Relaxed structures: P3121 B2O3(01-11) on Pm-3m BaSnO3(110)

2 cells of B2O3(01-11) on 3 of BaSnO3(110), with [2-1-10] along [001]; the film is strained by −2.9% and −4.6% in the plane and +0.7% along its normal. The learned potential PET-MAD placed the film on the substrate, for up to three pairs of terminations. DFT then relaxed up to 6 Å on each side of the interface, with the rest of the substrate held and the rest of the film rigid, and the same atoms of each slab alone.

The interface (B60Ba21O153Sn21), relaxed in r2SCAN+rVV10:
255
Lattice="4.1233 0 0 0 17.4936 0 0 0 50.4" pbc="T T F"
O 2.063 4.47 6.548
O 2.063 10.302 6.548
O 2.063 16.133 6.548
Ba 0.001 5.684 7.556
Ba 0.001 11.515 7.556
Ba 0.001 17.346 7.556
O 0.001 2.621 7.7
O 0.001 8.452 7.7
O 0.001 14.284 7.7
Sn 2.063 2.974 7.797
Sn 2.063 8.805 7.797
Sn 2.063 14.636 7.797
O 2.062 1.304 8.996
O 2.062 7.136 8.996
O 2.062 12.967 8.996
O 2.058 4.23 9.368
O 2.058 10.061 9.368
O 2.058 15.892 9.368
O 4.123 0.017 10.627
Sn 2.061 5.826 10.631
O 4.123 5.848 10.627
Sn 2.061 11.657 10.631
O 4.123 11.679 10.627
Sn 2.061 17.488 10.631
Ba 4.121 2.889 10.678
Ba 4.121 8.72 10.678
Ba 4.121 14.551 10.678
O 2.062 1.458 12.1
O 2.062 4.373 12.1
O 2.062 7.289 12.1
O 2.062 10.205 12.1
O 2.062 13.12 12.1
O 2.062 16.036 12.1
Ba 0 0 13.558
O 0 2.916 13.558
Sn 2.062 2.916 13.558
Ba 0 5.831 13.558
O 0 8.747 13.558
Sn 2.062 8.747 13.558
Ba 0 11.662 13.558
O 0 14.578 13.558
Sn 2.062 14.578 13.558
O 2.062 1.458 15.016
O 2.062 4.373 15.016
O 2.062 7.289 15.016
O 2.062 10.205 15.016
O 2.062 13.12 15.016
O 2.062 16.036 15.016
O 0 0 16.474
Sn 2.062 0 16.474
Ba 0 2.916 16.474
O 0 5.831 16.474
Sn 2.062 5.831 16.474
Ba 0 8.747 16.474
O 0 11.662 16.474
Sn 2.062 11.662 16.474
Ba 0 14.578 16.474
O 2.062 1.458 17.931
O 2.062 4.373 17.931
O 2.062 7.289 17.931
O 2.062 10.205 17.931
O 2.062 13.12 17.931
O 2.062 16.036 17.931
Ba 0 0 19.389
O 0 2.916 19.389
Sn 2.062 2.916 19.389
Ba 0 5.831 19.389
O 0 8.747 19.389
Sn 2.062 8.747 19.389
Ba 0 11.662 19.389
O 0 14.578 19.389
Sn 2.062 14.578 19.389
O 2.062 1.458 20.847
O 2.062 4.373 20.847
O 2.062 7.289 20.847
O 2.062 10.205 20.847
O 2.062 13.12 20.847
O 2.062 16.036 20.847
O 0.021 0.006 22.231
Ba 0.028 2.868 22.21
O 0.005 5.832 22.302
Sn 2.067 5.838 22.321
Ba 4.094 8.773 22.266
Sn 2.032 11.707 22.336
O 4.095 11.702 22.314
Ba 4.118 14.601 22.331
Sn 2.084 17.478 22.28
O 2.053 15.971 23.63
O 2.138 1.478 23.654
O 2.034 10.163 23.652
O 1.943 7.196 23.894
O 2.185 4.57 23.958
O 2.004 13.085 23.963
O 0.152 3.094 24.797
Sn 2.163 2.88 25.076
O 3.985 8.439 25.072
Sn 1.966 8.805 25.113
O 4.102 14.523 25.17
Ba 0.123 0.065 25.262
Ba 0.049 5.735 25.323
Sn 2.04 14.762 25.263
Ba 3.97 11.805 25.381
O 2.215 16.444 26.349
O 1.434 10.158 26.4
O 2.684 1.784 26.552
O 0.35 3.174 27.522
O 2.754 11.49 27.648
O 1.727 14.578 27.572
O 0.355 0.79 27.66
B 3.612 1.97 27.683
B 1.958 10.277 27.747
B 2.394 15.942 27.746
O 2.079 4.628 27.911
O 2.756 9.05 27.937
B 0.385 14.504 27.927
O 4.111 13.213 28.005
O 3.781 15.624 27.994
O 3.91 6.045 28.21
B 1.103 3.754 28.478
B 2.6 5.725 28.508
B 3.239 12.347 28.583
B 0.868 0.203 28.785
O 0.979 10.488 28.801
O 1.876 16.782 28.771
O 2.858 2.054 28.889
B 0.537 6.914 29.001
O 1.863 6.67 29.133
B 3.151 8.844 29.214
O 0.067 8.026 29.563
O 0.855 3.663 29.823
O 2.886 12.292 29.889
O 0.342 0.652 30.002
B 3.411 1.545 30.011
B 1.449 10.288 30.058
O 2.56 9.491 30.253
B 1.496 3.939 31.017
O 2.592 4.757 30.976
B 3.51 12.718 31.046
O 0.444 13.567 30.975
O 2.804 1.942 31.172
O 0.767 10.724 31.156
O 0.152 6.178 31.629
O 2.175 14.931 31.605
B 3.209 5.416 32.011
O 1.996 7.48 32.028
B 1.092 14.206 31.998
B 2.698 16.09 32.043
O 4.047 16.234 31.986
B 0.65 7.343 32.117
O 0.893 3.587 32.202
O 2.932 12.338 32.232
B 2.708 8.586 32.398
O 1.985 17.188 32.439
B 0.636 17.331 32.369
B 3.147 1.714 32.47
O 4.052 8.427 32.518
B 1.107 10.491 32.464
O 0.12 1.004 32.844
O 2.181 9.751 32.844
O 2.854 5.199 33.317
O 0.792 13.945 33.317
B 1.445 3.207 33.415
B 3.507 11.953 33.415
O 2.53 2.388 33.474
O 0.469 11.135 33.474
O 0.474 6.336 34.416
O 2.535 15.083 34.416
B 3.511 5.517 34.475
B 1.449 14.264 34.475
O 0.784 3.519 34.573
O 2.846 12.266 34.573
O 2.184 7.725 35.047
O 0.122 16.472 35.047
O 1.98 0.278 35.404
B 1.118 6.968 35.441
O 4.041 9.025 35.404
B 3.18 15.715 35.441
B 0.636 0.144 35.501
B 2.698 8.891 35.501
O 2.948 5.117 35.659
O 0.886 13.864 35.659
B 2.699 1.349 35.827
B 0.637 10.096 35.827
O 4.042 1.217 35.923
B 1.112 3.268 35.88
O 1.98 9.964 35.923
B 3.174 12.015 35.88
O 2.181 2.516 36.274
O 0.12 11.263 36.274
O 0.792 6.711 36.747
O 2.854 15.457 36.747
B 3.507 4.719 36.845
B 1.445 13.466 36.845
O 0.469 3.9 36.903
O 2.53 12.647 36.903
O 2.535 7.848 37.846
O 0.474 16.595 37.846
B 1.449 7.029 37.905
B 3.511 15.776 37.905
O 2.846 5.031 38.003
O 0.784 13.778 38.003
O 2.184 0.49 38.477
O 0.122 9.237 38.477
O 4.041 1.79 38.834
O 1.98 10.537 38.834
B 2.698 1.656 38.931
B 3.18 8.48 38.871
B 0.636 10.403 38.931
B 1.118 17.227 38.871
O 0.895 6.649 39.112
O 2.956 15.396 39.112
B 0.636 2.884 39.216
B 2.697 11.631 39.216
O 1.982 2.764 39.274
B 3.166 4.773 39.313
O 4.044 11.511 39.274
B 1.105 13.52 39.313
O 0.12 4.031 39.702
O 2.182 12.778 39.702
O 2.824 8.267 40.17
O 0.762 17.014 40.17
O 2.54 5.416 40.34
B 1.478 6.271 40.307
O 0.478 14.162 40.34
B 3.54 15.017 40.307
O 2.461 0.873 41.137
O 0.4 9.62 41.137
B 3.486 8.726 41.262
B 1.424 17.473 41.262
O 0.894 6.632 41.495
O 2.956 15.379 41.495
O 0.1 2.081 42.044
O 2.162 10.827 42.044
B 3.054 1.405 42.273
B 0.993 10.152 42.273
B 0.633 3.218 42.523
O 1.992 3.324 42.483
O 3.126 8.266 42.496
B 2.695 11.965 42.523
O 4.054 12.071 42.483
O 1.065 17.013 42.496
B 1.247 6.454 42.824
B 3.308 15.201 42.824
B 2.716 4.43 42.881
B 0.654 13.177 42.881
O 4.056 4.259 43.028
O 1.994 13.006 43.028
O 2.213 5.607 43.246
O 0.151 14.354 43.246
B 0.081 8.378 43.355
B 2.143 17.125 43.355
O 2.748 0.861 43.504
O 0.687 9.608 43.504
O 0.691 7.252 43.797
O 2.752 15.998 43.797
